Relaxed structures from a DFT study of Hf on Al's site at the 1/2⟨110⟩ edge dislocation in Al (Fm-3m)

They can include metastable forms and reference structures, such as a clean host or a free molecule. Learned potentials proposed many of the starting structures, and made any amorphous part.

The defect in the dipole's cell (Al743Hf), relaxed in PBEsol with the first 500 atoms held:
744
Lattice="44.2214 0 0 0.0733 27.8419 2.4589 0 0 9.8355" pbc="T T T"
Al 5.705 1.381 0.748
Al 17.616 1.38 0.744
Al 8.663 1.494 0.717
Al 11.652 1.538 0.703
Al 14.649 1.497 0.713
Al 29.39 0.795 0.841
Al 26.454 0.918 0.82
Al 23.516 1.069 0.798
Al 2.763 1.239 0.775
Al 20.571 1.227 0.774
Al 29.549 7.71 0.784
Al 32.38 7.662 0.786
Al 35.214 7.672 0.785
Al 38.047 7.735 0.78
Al 26.724 7.805 0.781
Al 40.875 7.838 0.775
Al 23.913 7.932 0.781
Al 43.688 7.966 0.775
Al 2.254 8.104 0.787
Al 21.132 8.079 0.795
Al 18.395 8.247 0.841
Al 4.997 8.258 0.827
Al 7.69 8.405 0.917
Al 15.707 8.394 0.939
Al 10.361 8.413 1.019
Al 13.035 8.398 1.031
Al 7.086 3.719 1.524
Al 16.238 3.718 1.517
Al 10.112 3.793 1.476
Al 13.195 3.79 1.47
Al 33.798 3.027 1.644
Al 27.994 3.139 1.628
Al 30.898 3.052 1.641
Al 36.697 3.073 1.636
Al 39.597 3.172 1.621
Al 25.085 3.265 1.61
Al 42.499 3.298 1.605
Al 1.188 3.435 1.587
Al 22.164 3.411 1.589
Al 4.118 3.578 1.564
Al 19.221 3.568 1.561
Al 30.992 10.008 1.591
Al 28.193 10.083 1.593
Al 25.406 10.202 1.598
Al 0.751 10.38 1.605
Al 22.637 10.352 1.61
Al 3.505 10.539 1.625
Al 19.889 10.521 1.634
Al 25.61 17.272 1.602
Al 22.864 17.443 1.628
Al 20.097 17.596 1.641
Al 6.101 17.719 1.649
Al 17.312 17.719 1.646
Al 8.904 17.8 1.65
Al 11.71 17.828 1.65
Al 14.514 17.8 1.649
Al 6.241 10.697 1.658
Al 17.155 10.689 1.668
Al 8.977 10.79 1.696
Al 11.7 10.8 1.716
Al 14.421 10.78 1.704
Al 11.655 6.036 2.095
Al 8.524 6.027 2.199
Al 14.783 6.018 2.173
Al 5.454 5.922 2.335
Al 17.883 5.912 2.322
Al 32.364 5.342 2.441
Al 29.497 5.393 2.436
Al 35.23 5.352 2.439
Al 38.097 5.42 2.431
Al 26.625 5.492 2.425
Al 40.967 5.527 2.42
Al 23.745 5.62 2.411
Al 43.842 5.652 2.407
Al 2.512 5.784 2.388
Al 20.845 5.761 2.386
Al 26.855 12.482 2.41
Al 24.095 12.63 2.425
Al 21.346 12.799 2.448
Al 24.37 19.717 2.442
Al 22.008 26.727 2.445
Al 4.394 26.88 2.424
Al 19.069 26.879 2.423
Al 7.321 27.003 2.404
Al 16.133 27.007 2.401
Al 4.802 12.976 2.467
Al 18.598 12.964 2.473
Al 7.563 13.094 2.491
Al 10.326 13.146 2.512
Al 13.083 13.143 2.515
Al 15.841 13.085 2.497
Al 21.592 19.866 2.459
Al 18.784 19.995 2.46
Al 7.463 20.091 2.46
Al 10.297 20.148 2.455
Al 13.13 20.15 2.454
Al 15.961 20.096 2.456
Al 27.911 26.417 2.5
Al 24.955 26.569 2.469
Al 22.045 1.147 3.245
Al 1.297 1.166 3.244
Al 4.233 1.311 3.221
Al 19.095 1.305 3.219
Al 7.181 1.444 3.191
Al 16.135 1.446 3.186
Al 10.153 1.526 3.166
Al 13.155 1.528 3.164
Al 30.964 7.679 3.245
Al 33.797 7.66 3.245
Al 36.631 7.697 3.241
Al 28.135 7.753 3.241
Al 39.463 7.782 3.236
Al 25.316 7.866 3.239
Al 42.284 7.9 3.233
Al 0.865 8.034 3.237
Al 22.517 8.003 3.244
Al 25.527 14.91 3.235
Al 27.922 0.852 3.29
Al 24.986 0.992 3.268
Al 3.632 8.179 3.261
Al 19.757 8.16 3.271
Al 6.349 8.34 3.325
Al 17.047 8.333 3.343
Al 22.78 15.08 3.26
Al 20.027 15.244 3.281
Al 6.145 15.385 3.292
Al 17.263 15.379 3.293
Al 8.927 15.467 3.3
Al 11.709 15.494 3.305
Al 14.488 15.464 3.302
Al 26.151 21.96 3.344
Al 23.22 22.108 3.301
Al 20.329 22.245 3.282
Al 5.983 22.359 3.272
Al 8.851 22.444 3.263
Al 14.583 22.448 3.261
Al 17.453 22.364 3.269
Al 11.717 22.477 3.258
Al 9.027 8.428 3.433
Al 11.697 8.394 3.499
Al 14.37 8.41 3.452
Al 11.652 3.796 3.923
Al 2.65 3.506 4.036
Al 20.697 3.488 4.035
Al 17.735 3.647 4
Al 5.596 3.651 4.005
Al 8.59 3.769 3.958
Al 14.726 3.768 3.95
Al 32.348 3.03 4.102
Al 35.247 3.042 4.1
Al 29.447 3.089 4.094
Al 38.147 3.118 4.088
Al 26.541 3.199 4.078
Al 41.047 3.233 4.072
Al 23.627 3.337 4.059
Al 43.952 3.366 4.055
Al 29.592 10.04 4.051
Al 26.798 10.138 4.054
Al 24.019 10.274 4.062
Al 21.261 10.434 4.079
Al 2.13 10.458 4.072
Al 4.874 10.62 4.099
Al 18.521 10.609 4.109
Al 15.787 10.747 4.146
Al 7.609 10.757 4.136
Al 24.239 17.359 4.075
Al 21.483 17.522 4.095
Al 18.706 17.662 4.103
Al 7.502 17.765 4.108
Al 10.307 17.821 4.109
Al 13.113 17.821 4.108
Al 15.914 17.766 4.107
Al 24.828 24.307 4.126
Al 21.895 24.46 4.102
Al 4.472 24.598 4.084
Al 18.979 24.6 4.082
Al 7.372 24.71 4.068
Al 16.072 24.715 4.065
Al 10.271 24.779 4.057
Al 13.17 24.782 4.056
Al 10.341 10.801 4.169
Al 13.059 10.794 4.173
Al 10.096 6.039 4.586
Al 13.213 6.032 4.57
Al 6.968 5.985 4.738
Al 16.353 5.978 4.715
Al 19.376 5.836 4.822
Al 3.973 5.853 4.828
Al 11.724 27.094 4.846
Al 33.797 5.339 4.899
Al 28.062 5.438 4.89
Al 30.931 5.361 4.898
Al 36.663 5.38 4.894
Al 39.532 5.47 4.885
Al 25.187 5.554 4.878
Al 42.403 5.588 4.873
Al 1.063 5.718 4.858
Al 22.299 5.689 4.859
Al 28.239 12.423 4.863
Al 25.473 12.552 4.875
Al 22.72 12.714 4.894
Al 3.424 12.899 4.914
Al 19.973 12.884 4.919
Al 6.181 13.042 4.938
Al 17.221 13.032 4.944
Al 25.742 19.634 4.881
Al 22.986 19.793 4.912
Al 20.191 19.933 4.919
Al 6.047 20.046 4.921
Al 17.374 20.05 4.917
Al 8.88 20.126 4.916
Al 14.546 20.129 4.914
Al 11.713 20.156 4.913
Al 26.432 26.49 4.943
Al 23.481 26.648 4.915
Al 2.931 26.811 4.892
Al 20.538 26.804 4.893
Al 5.857 26.946 4.872
Al 17.601 26.947 4.871
Al 8.787 27.05 4.854
Al 14.664 27.054 4.852
Al 8.945 13.128 4.961
Al 14.462 13.121 4.967
Al 11.705 13.151 4.976
Al 8.663 1.494 5.635
Al 11.652 1.538 5.621
Al 14.649 1.497 5.631
Al 26.454 0.919 5.738
Al 23.516 1.069 5.716
Al 2.763 1.239 5.692
Al 20.571 1.227 5.692
Al 5.705 1.381 5.666
Al 17.616 1.38 5.662
Al 29.549 7.71 5.702
Al 32.38 7.662 5.704
Al 35.214 7.672 5.702
Al 38.047 7.735 5.698
Al 26.724 7.805 5.698
Al 40.875 7.838 5.693
Al 23.913 7.932 5.698
Al 43.688 7.966 5.693
Al 2.254 8.104 5.704
Al 21.132 8.079 5.712
Al 4.997 8.258 5.745
Al 26.903 14.833 5.681
Al 24.154 14.994 5.707
Al 21.405 15.164 5.73
Al 4.758 15.325 5.746
Al 18.647 15.317 5.747
Al 21.772 22.178 5.749
Al 18.89 22.308 5.734
Al 7.418 22.407 5.726
Al 16.018 22.412 5.723
Al 10.284 22.468 5.719
Al 13.15 22.47 5.718
Al 29.39 0.795 5.759
Al 18.395 8.247 5.759
Al 7.69 8.405 5.835
Al 7.536 15.433 5.756
Al 15.876 15.428 5.757
Al 10.318 15.488 5.762
Al 13.099 15.486 5.763
Al 24.678 22.036 5.776
Al 10.361 8.413 5.937
Al 13.035 8.397 5.948
Al 15.707 8.394 5.856
Al 7.086 3.719 6.442
Al 16.238 3.718 6.435
Al 10.112 3.792 6.393
Al 13.195 3.789 6.388
Al 27.994 3.139 6.546
Al 39.597 3.172 6.539
Al 25.085 3.265 6.528
Al 42.499 3.298 6.522
Al 1.188 3.435 6.505
Al 22.164 3.411 6.507
Al 4.118 3.578 6.481
Al 19.221 3.568 6.479
Al 30.992 10.008 6.509
Al 28.193 10.083 6.511
Al 25.406 10.202 6.516
Al 0.751 10.38 6.522
Al 22.637 10.352 6.528
Al 3.505 10.539 6.543
Al 25.61 17.272 6.52
Al 22.864 17.443 6.545
Al 20.435 24.532 6.55
Al 5.922 24.658 6.534
Al 17.525 24.662 6.532
Al 8.822 24.752 6.52
Al 11.72 24.79 6.514
Al 14.621 24.756 6.518
Al 33.798 3.027 6.561
Al 30.898 3.052 6.558
Al 36.697 3.073 6.554
Al 19.889 10.521 6.552
Al 6.241 10.697 6.576
Al 17.155 10.689 6.586
Al 8.977 10.79 6.614
Al 11.7 10.8 6.634
Al 14.421 10.78 6.622
Al 20.097 17.596 6.559
Al 6.101 17.719 6.567
Al 17.312 17.719 6.564
Al 8.904 17.8 6.567
Al 11.71 17.828 6.567
Al 14.514 17.8 6.566
Al 26.307 24.227 6.601
Al 23.359 24.385 6.572
Al 11.655 6.036 7.013
Al 8.525 6.027 7.116
Al 14.782 6.018 7.09
Al 17.883 5.912 7.24
Al 38.097 5.42 7.349
Al 26.625 5.492 7.343
Al 40.967 5.527 7.338
Al 23.745 5.62 7.328
Al 43.842 5.652 7.325
Al 2.512 5.784 7.306
Al 20.845 5.761 7.304
Al 5.454 5.922 7.253
Al 26.855 12.481 7.327
Al 24.095 12.63 7.343
Al 4.394 26.88 7.342
Al 19.069 26.879 7.341
Al 7.321 27.003 7.321
Al 16.133 27.007 7.319
Al 10.255 27.081 7.307
Al 13.195 27.084 7.307
Al 32.364 5.342 7.358
Al 29.497 5.393 7.354
Al 35.23 5.352 7.356
Al 21.346 12.799 7.365
Al 4.802 12.976 7.385
Al 18.598 12.964 7.391
Al 7.563 13.094 7.408
Al 10.326 13.146 7.43
Al 13.083 13.143 7.433
Al 15.841 13.085 7.415
Al 24.37 19.717 7.36
Al 21.592 19.866 7.376
Al 18.784 19.995 7.377
Al 7.463 20.091 7.377
Al 10.297 20.148 7.373
Al 13.13 20.15 7.372
Al 15.961 20.096 7.374
Al 27.911 26.417 7.418
Al 24.955 26.569 7.387
Al 22.008 26.727 7.363
Al 4.233 1.311 8.139
Al 19.095 1.305 8.136
Al 7.181 1.444 8.108
Al 16.135 1.446 8.104
Al 10.153 1.526 8.083
Al 13.154 1.528 8.081
Al 27.922 0.852 8.207
Al 24.986 0.992 8.185
Al 22.045 1.147 8.163
Al 1.297 1.166 8.161
Al 30.964 7.68 8.162
Al 33.797 7.66 8.162
Al 36.631 7.697 8.159
Al 28.135 7.753 8.158
Al 39.463 7.782 8.153
Al 25.316 7.866 8.156
Al 42.284 7.9 8.15
Al 0.865 8.034 8.155
Al 22.518 8.003 8.161
Al 3.632 8.179 8.178
Al 19.757 8.159 8.188
Al 6.349 8.34 8.242
Al 25.527 14.91 8.153
Al 22.78 15.08 8.178
Al 20.027 15.244 8.198
Al 6.145 15.385 8.21
Al 17.263 15.379 8.211
Al 8.927 15.467 8.218
Al 11.709 15.494 8.223
Al 14.488 15.464 8.22
Al 23.22 22.108 8.219
Al 20.329 22.245 8.2
Al 5.983 22.359 8.19
Al 8.851 22.444 8.18
Al 14.583 22.448 8.178
Al 17.453 22.364 8.187
Al 11.717 22.477 8.176
Al 17.047 8.334 8.26
Al 26.151 21.96 8.262
Al 9.026 8.428 8.35
Al 11.697 8.394 8.416
Al 14.37 8.41 8.369
Al 11.652 3.796 8.841
Al 17.735 3.647 8.917
Al 5.597 3.651 8.922
Al 8.59 3.769 8.875
Al 14.726 3.768 8.867
Al 32.348 3.03 9.02
Al 35.247 3.042 9.017
Al 29.447 3.089 9.011
Al 38.147 3.118 9.005
Al 26.541 3.199 8.996
Al 41.047 3.233 8.989
Al 23.627 3.337 8.976
Al 43.952 3.366 8.972
Al 2.649 3.506 8.953
Al 20.697 3.488 8.953
Al 29.592 10.04 8.968
Al 26.798 10.138 8.971
Al 24.019 10.274 8.979
Al 21.261 10.434 8.996
Al 2.13 10.458 8.99
Al 4.874 10.62 9.017
Al 18.522 10.609 9.026
Al 24.239 17.359 8.993
Al 21.483 17.522 9.012
Al 18.706 17.662 9.021
Al 7.502 17.765 9.025
Al 10.307 17.821 9.026
Al 13.113 17.821 9.025
Al 15.914 17.766 9.024
Al 24.828 24.307 9.044
Al 21.895 24.46 9.019
Al 4.472 24.598 9.001
Al 18.979 24.6 8.999
Al 7.372 24.71 8.985
Al 16.072 24.715 8.983
Al 10.271 24.779 8.975
Al 13.17 24.782 8.974
Al 15.787 10.747 9.063
Al 7.609 10.757 9.053
Al 10.341 10.801 9.086
Al 13.059 10.794 9.09
Al 10.095 6.039 9.503
Al 13.213 6.032 9.488
Al 16.352 5.978 9.631
Al 19.376 5.836 9.739
Al 3.973 5.853 9.745
Al 6.968 5.985 9.654
Al 33.797 5.339 9.816
Al 28.062 5.438 9.807
Al 30.931 5.361 9.815
Al 36.663 5.38 9.811
Al 39.532 5.47 9.802
Al 25.187 5.554 9.795
Al 42.403 5.588 9.79
Al 1.063 5.718 9.775
Al 22.299 5.689 9.777
Al 28.239 12.423 9.78
Al 25.473 12.552 9.792
Al 22.72 12.714 9.812
Al 3.424 12.899 9.832
Al 19.973 12.884 9.837
Al 25.742 19.634 9.798
Al 22.986 19.793 9.829
Al 20.191 19.933 9.836
Al 6.047 20.046 9.838
Al 17.374 20.05 9.834
Al 8.88 20.126 9.833
Al 14.546 20.129 9.831
Al 11.713 20.156 9.83
Al 23.481 26.648 9.833
Al 2.931 26.811 9.81
Al 20.538 26.804 9.81
Al 5.857 26.946 9.79
Al 17.601 26.948 9.788
Al 8.787 27.05 9.771
Al 11.724 27.094 9.764
Al 14.664 27.054 9.77
Al 6.181 13.042 9.855
Al 17.221 13.032 9.861
Al 8.945 13.128 9.878
Al 14.462 13.122 9.884
Al 11.705 13.151 9.893
Al 26.432 26.49 9.86
Al 26.903 14.833 10.599
Al 24.154 14.994 10.624
Al 21.405 15.164 10.648
Al 7.418 22.407 10.643
Al 16.018 22.412 10.64
Al 10.284 22.468 10.636
Al 13.15 22.47 10.635
Al 4.758 15.325 10.664
Al 18.647 15.317 10.664
Al 7.536 15.433 10.673
Al 15.876 15.428 10.674
Al 10.318 15.488 10.68
Al 13.099 15.486 10.681
Al 24.677 22.036 10.693
Al 21.772 22.178 10.667
Al 18.89 22.308 10.651
Al 17.525 24.662 11.449
Al 8.822 24.751 11.437
Al 11.72 24.79 11.431
Al 14.621 24.756 11.435
Al 26.307 24.227 11.519
Al 23.359 24.385 11.489
Al 20.435 24.532 11.468
Al 5.922 24.658 11.452
Al 10.255 27.081 12.225
Al 13.195 27.084 12.224
Al 38.203 0.824 0.836
Al 41.133 0.957 0.816
Al 44.056 1.093 0.796
Al 32.325 0.727 0.852
Al 35.266 0.747 0.85
Al 31.072 17.028 1.537
Al 33.784 16.985 1.525
Al 36.523 17.077 1.528
Al 33.799 9.991 1.589
Al 36.605 10.024 1.591
Al 39.402 10.111 1.592
Al 42.195 10.235 1.594
Al 28.338 17.106 1.567
Al 39.264 17.17 1.566
Al 42.01 17.27 1.617
Al 0.537 17.45 1.639
Al 3.313 17.597 1.646
Al 35.058 19.344 2.227
Al 32.43 19.419 2.208
Al 29.767 19.41 2.283
Hf 37.796 19.575 2.308
Al 32.406 12.321 2.392
Al 35.191 12.337 2.394
Al 29.626 12.374 2.398
Al 37.967 12.422 2.398
Al 40.74 12.513 2.41
Al 43.511 12.651 2.425
Al 2.048 12.817 2.443
Al 27.094 19.545 2.39
Al 40.569 19.531 2.428
Al 1.468 26.737 2.444
Al 43.275 19.721 2.454
Al 1.833 19.867 2.467
Al 4.639 19.993 2.464
Al 30.874 26.31 2.536
Al 33.875 26.283 2.539
Al 36.855 26.343 2.526
Al 39.835 26.458 2.495
Al 42.76 26.589 2.463
Al 31.034 14.677 3.19
Al 33.789 14.651 3.186
Al 36.557 14.732 3.194
Al 28.278 14.766 3.21
Al 39.32 14.821 3.218
Al 42.087 14.923 3.248
Al 30.861 0.747 3.307
Al 33.793 0.729 3.311
Al 36.735 0.783 3.3
Al 39.667 0.891 3.286
Al 42.596 1.025 3.267
Al 0.618 15.089 3.266
Al 3.375 15.253 3.281
Al 41.577 21.979 3.334
Al 0.236 22.11 3.3
Al 3.117 22.244 3.283
Al 35.646 21.718 3.46
Al 29.202 21.822 3.467
Al 38.573 21.965 3.512
Al 32.328 21.778 3.609
Al 32.394 9.989 4.048
Al 35.201 9.998 4.048
Al 38.005 10.062 4.048
Al 32.418 16.995 3.99
Al 35.137 17.001 3.989
Al 29.701 17.053 4.009
Al 37.89 17.133 3.986
Al 26.971 17.183 4.045
Al 40.803 10.166 4.051
Al 43.587 10.303 4.056
Al 40.649 17.194 4.067
Al 43.391 17.359 4.092
Al 1.924 17.527 4.102
Al 4.706 17.664 4.107
Al 42.875 24.329 4.124
Al 1.569 24.464 4.103
Al 30.805 24.04 4.221
Al 33.918 23.987 4.217
Al 27.795 24.147 4.162
Al 36.916 24.088 4.232
Al 39.963 24.211 4.164
Al 31.105 19.402 4.689
Al 33.769 19.383 4.668
Al 36.579 12.356 4.85
Al 36.441 19.384 4.78
Al 28.436 19.459 4.804
Al 39.166 19.543 4.827
Al 31.014 12.34 4.856
Al 33.795 12.316 4.853
Al 39.357 12.444 4.858
Al 42.13 12.574 4.877
Al 0.671 12.732 4.894
Al 41.893 19.636 4.899
Al 0.429 19.798 4.919
Al 3.23 19.932 4.927
Al 41.307 26.536 4.946
Al 44.232 26.67 4.913
Al 32.388 26.268 4.989
Al 35.357 26.31 4.992
Al 29.394 26.353 4.98
Al 38.35 26.394 4.965
Al 32.41 14.658 5.647
Al 35.169 14.661 5.646
Al 41.133 0.954 5.734
Al 44.059 1.095 5.715
Al 29.654 14.714 5.66
Al 37.938 14.726 5.653
Al 40.705 14.845 5.689
Al 43.464 15.006 5.719
Al 1.997 15.174 5.734
Al 1.674 22.178 5.749
Al 4.549 22.304 5.739
Al 32.324 0.73 5.774
Al 35.265 0.746 5.767
Al 38.203 0.832 5.751
Al 27.651 21.885 5.848
Al 40.1 21.934 5.849
Al 43.008 22.047 5.781
Al 30.762 21.786 6.012
Al 33.929 21.767 6.002
Al 36.975 21.836 5.996
Al 33.787 17.003 6.448
Al 36.517 17.018 6.425
Al 33.799 9.986 6.508
Al 36.604 10.027 6.508
Al 39.404 10.111 6.509
Al 42.196 10.23 6.512
Al 31.071 17.026 6.456
Al 28.341 17.108 6.487
Al 39.259 17.134 6.454
Al 42.008 17.283 6.537
Al 0.535 17.452 6.557
Al 3.31 17.598 6.564
Al 38.448 24.136 6.645
Al 41.417 24.265 6.606
Al 0.111 24.397 6.57
Al 3.022 24.534 6.551
Al 32.355 24.012 6.682
Al 29.293 24.078 6.654
Al 35.404 24.056 6.698
Al 32.454 19.425 7.117
Al 29.781 19.409 7.206
Al 35.122 19.39 7.158
Al 37.807 19.431 7.241
Al 32.405 12.322 7.313
Al 35.188 12.329 7.312
Al 29.625 12.374 7.318
Al 37.968 12.397 7.314
Al 40.744 12.502 7.33
Al 43.513 12.65 7.342
Al 27.097 19.545 7.307
Al 40.517 19.568 7.316
Al 2.049 12.816 7.362
Al 43.254 19.729 7.374
Al 1.823 19.865 7.384
Al 4.636 19.992 7.383
Al 30.887 26.303 7.445
Al 36.862 26.354 7.431
Al 39.827 26.457 7.417
Al 42.771 26.598 7.39
Al 1.472 26.739 7.362
Al 33.867 26.289 7.459
Al 31.036 14.683 8.109
Al 33.794 14.66 8.102
Al 36.554 14.685 8.107
Al 28.278 14.766 8.129
Al 39.32 14.777 8.125
Al 33.797 0.726 8.23
Al 30.857 0.754 8.227
Al 36.737 0.776 8.22
Al 39.665 0.887 8.202
Al 42.595 1.022 8.183
Al 42.081 14.923 8.162
Al 0.615 15.094 8.184
Al 3.375 15.254 8.199
Al 0.235 22.113 8.219
Al 3.112 22.244 8.203
Al 38.593 21.868 8.301
Al 41.536 21.969 8.278
Al 29.195 21.819 8.386
Al 32.344 21.782 8.501
Al 35.392 21.801 8.461
Al 32.439 17.017 8.904
Al 35.161 17.02 8.902
Al 29.712 17.056 8.93
Al 37.884 17.051 8.883
Al 32.396 9.99 8.967
Al 35.201 10 8.967
Al 38.005 10.06 8.967
Al 40.801 10.169 8.97
Al 43.587 10.303 8.975
Al 26.974 17.182 8.96
Al 40.624 17.189 8.958
Al 43.372 17.371 9.006
Al 1.916 17.529 9.022
Al 4.704 17.663 9.024
Al 42.871 24.317 9.049
Al 1.57 24.467 9.019
Al 30.82 24.035 9.132
Al 27.796 24.147 9.082
Al 36.947 24.086 9.092
Al 39.929 24.18 9.091
Al 33.868 24.037 9.16
Al 31.11 19.407 9.614
Al 33.77 19.419 9.573
Al 36.453 19.417 9.637
Al 39.17 19.444 9.694
Al 28.436 19.457 9.717
Al 31.016 12.341 9.772
Al 33.798 12.322 9.77
Al 36.58 12.359 9.774
Al 39.354 12.452 9.784
Al 42.128 12.577 9.795
Al 0.67 12.733 9.81
Al 41.889 19.646 9.808
Al 0.427 19.797 9.843
Al 3.229 19.932 9.841
Al 44.228 26.664 9.832
Al 32.37 26.288 9.922
Al 35.378 26.301 9.906
Al 29.394 26.353 9.891
Al 38.345 26.395 9.879
Al 41.296 26.522 9.856
Al 29.658 14.718 10.575
Al 32.417 14.661 10.556
Al 35.177 14.67 10.566
Al 37.938 14.766 10.582
Al 40.698 14.856 10.61
Al 43.456 15.006 10.628
Al 1.993 15.176 10.65
Al 42.995 22.038 10.695
Al 1.671 22.179 10.669
Al 4.551 22.304 10.653
Al 39.947 21.848 10.81
Al 27.654 21.883 10.771
Al 36.992 21.9 10.765
Al 30.773 21.79 10.922
Al 33.857 21.788 10.986
Al 41.396 24.232 11.51
Al 0.112 24.395 11.489
Al 3.02 24.533 11.469
Al 32.339 24.028 11.626
Al 35.416 24.037 11.596
Al 29.295 24.08 11.565
Al 38.443 24.165 11.559
